Relaxed surfaces of LiCu3Co6O12 (P-31m)

Miller indices refer to the conventional cell with roughly a = 4.9 Å, c = 10.4 Å. A slab's termination, or an adsorbate's site, needn't be the most stable one. Unless it was free, the lattice is the bulk crystal's, which may come from another functional.

A (0001) slab (12 Co, 6 Cu, 2 Li and 24 O atoms), relaxed in r2SCAN:
44
Lattice="4.8638 0 0 0 8.4244 0 0 0 24.5609" pbc="T T F"
Li 0.004 0 7.384
O 1.6 0 8.504
O 4.071 1.378 8.491
O 4.048 4.212 8.515
O 4.071 7.046 8.491
O 1.618 2.803 8.56
O 1.618 5.621 8.56
Co 3.247 2.81 9.415
Co 0.801 4.212 9.418
Co 3.247 5.615 9.415
Co 3.238 0 9.467
Co 0.814 1.411 9.468
Co 0.814 7.014 9.468
O 4.855 2.815 10.446
O 2.44 4.212 10.423
O 4.855 5.609 10.446
O 4.859 0 10.468
O 2.44 1.409 10.454
O 2.44 7.016 10.454
Cu 4.853 0 12.302
Cu 2.437 1.403 12.285
Cu 4.858 2.809 12.277
Cu 2.442 4.212 12.26
Cu 4.858 5.615 12.277
Cu 2.437 7.021 12.285
O 4.855 0 14.139
O 2.441 1.397 14.116
O 4.856 2.803 14.107
O 2.436 4.212 14.094
O 4.856 5.621 14.107
O 2.441 7.027 14.116
Co 1.631 0 15.144
Co 4.048 1.403 15.147
Co 1.618 2.801 15.094
Co 4.058 4.212 15.095
Co 1.618 5.623 15.094
Co 4.048 7.022 15.147
O 3.248 0 16.047
O 0.814 1.409 16.002
O 0.814 7.015 16.002
O 3.225 2.834 16.071
O 0.832 4.212 16.058
O 3.225 5.59 16.071
Li 2.428 4.212 17.178

A (11-20) slab (30 Co, 15 Cu, 5 Li and 60 O atoms), relaxed in r2SCAN with the first 34 atoms held:
110
Lattice="8.4244 0 0 0 10.4209 0 0 0 27.1333" pbc="T T F"
O 2.828 3.759 11.934
O 5.596 3.759 11.934
Co 0 7.584 11.939
Co 2.802 7.584 11.949
Co 5.622 7.584 11.949
O 0 3.759 11.969
O 4.212 6.662 12.733
Co 1.41 2.837 12.753
Co 4.212 2.837 12.763
Co 7.014 2.837 12.753
O 1.384 6.662 12.768
O 7.04 6.662 12.768
Cu 0 0 13.567
Cu 2.808 0 13.567
Cu 5.616 0 13.567
O 0 1.836 13.567
O 2.808 1.83 13.567
O 5.616 1.83 13.567
Li 0 5.21 13.567
O 0 8.585 13.567
O 2.808 8.591 13.567
O 5.616 8.591 13.567
O 1.384 3.759 14.366
O 4.212 3.759 14.4
O 7.04 3.759 14.366
Co 1.41 7.584 14.381
Co 4.212 7.584 14.37
Co 7.014 7.584 14.381
Co 0 2.837 15.195
Co 2.802 2.837 15.184
Co 5.622 2.837 15.184
O 0 6.662 15.165
O 2.828 6.662 15.2
O 5.596 6.662 15.2
O 0 3.492 7.122
O 2.805 3.533 7.133
O 5.619 3.533 7.133
Co 1.406 2.813 7.925
Co 4.212 2.846 7.928
Co 7.019 2.813 7.925
O 0 8.472 8.519
O 2.818 8.499 8.529
O 5.607 8.499 8.529
O 0 1.684 8.696
O 2.814 1.717 8.691
O 5.61 1.717 8.691
Cu 0 10.272 8.746
Cu 2.815 10.301 8.756
Cu 5.61 10.301 8.756
Co 1.428 7.649 9.406
Co 4.212 7.638 9.415
Co 6.997 7.649 9.406
O 1.366 3.678 9.542
O 4.212 3.713 9.542
O 7.058 3.678 9.542
O 0 6.736 10.248
Co 0 2.686 10.336
Co 2.81 2.771 10.327
Co 5.614 2.771 10.327
O 2.827 6.692 10.275
O 5.597 6.692 10.275
Li 0 4.967 10.402
O 1.423 1.79 11.163
O 4.212 1.819 11.153
O 7.001 1.79 11.163
O 1.406 8.606 11.201
O 4.212 8.612 11.215
O 7.018 8.606 11.201
Cu 1.422 10.402 11.199
Cu 4.212 10.417 11.195
Cu 7.002 10.402 11.199
Li 4.212 5.21 11.343
Li 4.212 5.211 15.789
Cu 1.422 0.019 15.935
Cu 4.212 0.003 15.938
Cu 7.002 0.019 15.935
O 1.406 1.814 15.932
O 4.212 1.809 15.918
O 7.018 1.814 15.932
O 1.423 8.63 15.97
O 4.212 8.602 15.981
O 7.001 8.63 15.97
Li 0 5.454 16.732
Co 2.81 7.649 16.806
Co 5.614 7.649 16.806
Co 0 7.734 16.797
O 0 3.685 16.886
O 2.827 3.729 16.859
O 5.597 3.729 16.859
O 1.366 6.743 17.591
O 4.212 6.707 17.591
O 7.058 6.743 17.591
Co 1.428 2.772 17.727
Co 4.212 2.782 17.718
Co 6.997 2.772 17.727
Cu 0 0.148 18.387
Cu 2.815 0.119 18.377
Cu 5.61 0.119 18.377
O 0 8.736 18.438
O 2.814 8.703 18.443
O 5.61 8.703 18.443
O 0 1.949 18.614
O 2.818 1.921 18.604
O 5.607 1.921 18.604
Co 1.406 7.607 19.208
Co 4.212 7.574 19.205
Co 7.019 7.607 19.208
O 0 6.927 20.011
O 2.805 6.886 20
O 5.619 6.886 20

A (2-1-12) slab (30 Co, 15 Cu, 5 Li and 60 O atoms), relaxed in r2SCAN:
110
Lattice="8.4244 0 0 0 11.5001 0 0 0 24.508" pbc="T T F"
O 0 7.796 6.938
O 2.801 7.794 6.933
O 5.623 7.794 6.933
Co 1.403 6.634 7.364
Co 7.022 6.634 7.364
Co 4.212 6.66 7.374
O 2.833 5.433 7.74
O 5.591 5.433 7.74
O 0 5.466 7.742
O 0 1.896 7.938
O 2.866 1.93 7.922
O 5.559 1.93 7.922
Cu 0 9.358 7.876
Cu 2.799 9.352 7.868
Cu 5.625 9.352 7.868
Li 4.212 3.524 8.123
Co 1.418 0.896 8.308
Co 7.006 0.896 8.308
Co 4.212 0.873 8.368
O 2.797 11.064 8.539
O 5.628 11.064 8.539
O 0 11.077 8.555
O 1.408 6.779 9.404
O 4.212 6.768 9.419
O 7.016 6.779 9.404
Co 0 5.54 9.624
Co 2.803 5.532 9.629
Co 5.622 5.532 9.629
O 4.212 4.327 9.92
O 1.379 4.32 9.951
O 7.045 4.32 9.951
O 1.382 1.026 10.126
O 7.043 1.026 10.126
Li 0 2.695 10.076
Cu 1.405 8.438 10.106
Cu 4.212 8.43 10.118
Cu 7.019 8.438 10.106
O 4.212 1.006 10.199
Co 0 11.332 10.48
Co 2.802 11.332 10.477
Co 5.623 11.332 10.477
O 1.403 10.111 10.815
O 4.212 10.11 10.815
O 7.021 10.111 10.815
O 0 5.692 11.522
O 2.806 5.697 11.517
O 5.619 5.697 11.517
Co 1.408 4.441 11.804
Co 4.212 4.45 11.799
Co 7.017 4.441 11.804
O 0 3.27 12.129
O 2.829 3.255 12.164
O 5.596 3.255 12.164
O 2.829 0.017 12.345
O 5.596 0.017 12.345
Li 4.212 1.636 12.254
Cu 0 7.386 12.254
Cu 2.805 7.386 12.254
Cu 5.62 7.386 12.254
O 0 0.003 12.379
Co 1.408 10.331 12.704
Co 4.212 10.323 12.709
Co 7.017 10.331 12.704
O 0 9.08 12.986
O 2.805 9.075 12.992
O 5.619 9.075 12.992
O 1.403 4.661 13.694
O 4.212 4.662 13.693
O 7.021 4.661 13.694
Co 0 3.439 14.028
Co 2.802 3.441 14.032
Co 5.623 3.441 14.032
O 4.212 2.266 14.309
Li 0 0.576 14.435
O 1.382 2.246 14.382
O 7.043 2.246 14.382
Cu 1.405 6.334 14.402
Cu 4.212 6.342 14.39
Cu 7.019 6.334 14.402
O 4.212 10.445 14.588
O 1.379 10.452 14.558
O 7.045 10.452 14.558
Co 0 9.232 14.885
Co 2.803 9.241 14.88
Co 5.622 9.241 14.88
O 1.408 7.993 15.105
O 4.212 8.004 15.09
O 7.016 7.993 15.105
O 0 3.695 15.954
O 2.797 3.708 15.97
O 5.628 3.708 15.97
Co 4.212 2.399 16.14
Co 1.418 2.376 16.201
Co 7.006 2.376 16.201
Li 4.212 11.249 16.386
O 2.866 1.341 16.586
O 5.559 1.341 16.586
O 0 1.375 16.57
Cu 0 5.414 16.633
Cu 2.799 5.42 16.641
Cu 5.625 5.42 16.641
O 0 9.306 16.766
O 2.833 9.339 16.769
O 5.591 9.339 16.769
Co 1.403 8.138 17.145
Co 4.212 8.112 17.135
Co 7.022 8.138 17.145
O 0 6.976 17.57
O 2.801 6.978 17.576
O 5.623 6.978 17.576

A (2-1-11) slab (30 Co, 15 Cu, 5 Li and 60 O atoms, net moment 1 μB), relaxed in r2SCAN with the first 35 atoms held:
110
Lattice="8.4244 0 0 4.2122 10.7009 0 0 0 25.5331" pbc="T T F"
Co 2.802 6.648 10.77
Co 5.622 6.648 10.77
Co 8.424 6.65 10.76
O 2.808 0.677 11.038
O 5.616 0.677 11.038
O 8.424 0.683 11.04
O 4.212 5.572 11.324
O 7.04 5.564 11.358
O 9.808 5.564 11.358
Li 8.424 3.969 11.807
O 1.384 2.374 12.255
O 4.212 2.366 12.289
O 7.04 2.374 12.255
O 5.616 7.261 12.575
O 8.424 7.255 12.573
O 11.232 7.261 12.575
Co 2.802 1.29 12.843
Co 5.622 1.29 12.843
Co 8.424 1.287 12.853
Cu 5.616 9.043 12.991
Cu 8.424 9.043 12.991
Cu 11.232 9.043 12.991
Co 4.212 6.097 13.129
Co 7.014 6.095 13.139
Co 9.834 6.095 13.139
O 1.404 0.124 13.407
O 4.212 0.13 13.408
O 7.02 0.124 13.407
O 2.828 5.011 13.727
O 5.596 5.011 13.727
O 8.424 5.019 13.693
Li 4.212 3.416 14.175
O 2.828 1.821 14.623
O 5.596 1.821 14.623
O 8.424 1.813 14.657
O 1.364 3.178 7.453
O 4.212 3.218 7.517
O 7.061 3.178 7.453
O 5.609 8.282 7.631
O 8.424 8.292 7.645
O 11.239 8.282 7.631
Co 8.424 2.207 8.011
Co 2.807 2.321 8.117
Co 5.617 2.321 8.117
Co 4.212 7.258 8.315
Co 7.001 7.277 8.315
Co 9.848 7.277 8.315
Cu 5.63 9.974 8.284
Cu 8.424 9.996 8.292
Cu 11.219 9.974 8.284
O 1.412 1.071 8.635
O 7.012 1.071 8.635
O 4.212 1.105 8.65
Li 8.424 4.413 8.696
O 2.826 6.142 8.942
O 5.598 6.142 8.942
O 8.424 6.188 8.925
Li 4.212 4.485 9.624
O 2.831 2.885 9.853
O 5.593 2.885 9.853
O 8.424 2.93 9.949
O 4.212 7.819 10.286
O 7.019 7.824 10.277
O 9.83 7.824 10.277
Co 1.406 1.803 10.457
Co 4.212 1.792 10.467
Co 7.018 1.803 10.457
Cu 4.212 9.59 10.674
Cu 7.021 9.59 10.667
Cu 9.827 9.59 10.667
O 4.212 6.698 14.931
O 7.016 6.705 14.939
O 9.833 6.705 14.939
Co 1.409 0.707 15.205
Co 4.212 0.709 15.215
Co 7.015 0.707 15.205
Cu 4.212 8.479 15.304
Cu 7.019 8.482 15.315
Cu 9.83 8.482 15.315
Co 2.816 5.569 15.522
Co 5.609 5.569 15.522
Co 8.424 5.587 15.515
O 4.212 10.243 15.676
O 7.019 10.243 15.697
O 9.83 10.243 15.697
O 4.212 4.471 16.001
O 7.048 4.49 16.126
O 9.801 4.49 16.126
Li 8.424 2.875 16.371
O 1.373 1.214 17.025
O 4.212 1.189 17.036
O 7.051 1.214 17.025
O 8.424 6.268 17.325
O 2.83 6.242 17.351
O 5.595 6.242 17.351
Co 8.424 0.086 17.648
Co 2.809 0.132 17.655
Co 5.615 0.132 17.655
Cu 5.616 8.054 17.685
Cu 8.424 8.077 17.675
Cu 11.233 8.054 17.685
Co 4.212 4.944 17.908
Co 7.015 5.035 17.868
Co 9.834 5.035 17.868
O 5.626 9.766 18.3
O 8.424 9.785 18.308
O 11.223 9.766 18.3
O 8.424 4.155 18.468
O 2.802 4.162 18.562
O 5.622 4.162 18.562

A (11-21) slab (30 Co, 15 Cu, 5 Li and 60 O atoms, net moment 0.7 μB), relaxed in r2SCAN with the first 59 atoms held:
110
Lattice="8.4244 0 0 -4.2122 10.7009 0 0 0 28.5019" pbc="T T F"
O 1.404 2.335 11.467
O 4.212 2.341 11.465
O 7.02 2.335 11.467
O 0 4.403 11.84
O 2.828 4.395 11.807
O 5.596 4.395 11.807
Cu 1.404 0.553 11.883
Cu 4.212 0.553 11.883
Cu 7.02 0.553 11.883
O 4.212 7.403 11.925
O -1.384 7.411 11.959
O 1.384 7.411 11.959
O -2.808 9.471 12.299
O 0 9.465 12.3
O 2.808 9.471 12.299
Co -1.41 3.683 12.813
Co 1.41 3.683 12.813
Co 4.212 3.686 12.823
Li 0 6.179 13.067
Co -1.41 8.676 13.32
Co 1.41 8.676 13.32
Co 4.212 8.673 13.31
O 0 2.894 13.834
O 2.808 2.888 13.835
O 5.616 2.888 13.835
O -1.384 4.948 14.175
O 1.384 4.948 14.175
O 4.212 4.956 14.209
Cu 0 1.105 14.251
Cu 2.808 1.105 14.251
Cu 5.616 1.105 14.251
O -2.828 7.964 14.327
O 0 7.956 14.293
O 2.828 7.964 14.327
O -1.404 10.024 14.667
O 1.404 10.024 14.667
O 4.212 10.018 14.668
Co 0 4.238 15.192
Co 2.802 4.236 15.182
Co 5.622 4.236 15.182
Li 4.212 6.732 15.435
Co -2.802 9.228 15.688
Co 0 9.226 15.678
Co 2.802 9.228 15.688
O 1.404 3.44 16.203
O 4.212 3.446 16.202
O 7.02 3.44 16.203
O 2.828 5.5 16.543
O 5.596 5.5 16.543
Cu 1.404 1.658 16.619
Cu 4.212 1.658 16.619
Cu 7.02 1.658 16.619
O 0 5.508 16.577
O -1.384 8.517 16.695
O 1.384 8.517 16.695
O 4.212 8.509 16.662
O -2.808 10.577 17.035
O 0 10.571 17.037
O 2.808 10.577 17.035
O 2.815 3.065 7.14
O 5.609 3.065 7.14
O 0 3.288 7.197
Co 1.409 2.57 8.087
Co 4.212 2.61 8.085
Co 7.016 2.57 8.087
Li 0 4.787 8.38
O 0 1.698 9.081
O 2.817 1.703 9.101
O 5.607 1.703 9.101
O -1.388 3.831 9.431
O 1.388 3.831 9.431
O 4.212 3.826 9.455
Cu -1.401 10.643 9.604
Cu 1.401 10.643 9.604
Cu 4.212 10.639 9.602
O -1.403 8.868 9.937
O 1.403 8.868 9.937
O 4.212 8.868 9.947
Co 2.819 3.105 10.439
Co 5.606 3.105 10.439
Co 0 3.087 10.455
Co -2.799 8.197 10.949
Co 2.799 8.197 10.949
Co 0 8.209 10.955
Li 4.212 5.759 12.348
Li 0 7.161 16.19
Co 4.212 4.705 17.55
Co -1.415 4.71 17.553
Co 1.415 4.71 17.553
Co -1.402 9.809 18.064
Co 1.402 9.809 18.064
Co 4.212 9.799 18.058
O 0 4.027 18.544
O 2.808 4.023 18.549
O 5.617 4.023 18.549
Cu 0 2.254 18.892
Cu 2.806 2.255 18.9
Cu 5.618 2.255 18.9
O -2.806 9.081 19.037
O 0 9.085 19.043
O 2.806 9.081 19.037
O 0 0.49 19.407
O 2.808 0.497 19.42
O 5.617 0.497 19.42
Co -2.808 10.28 20.407
Co 0 10.283 20.413
Co 2.808 10.28 20.407
O -1.406 9.792 21.344
O 1.406 9.792 21.344
O 4.212 9.79 21.339
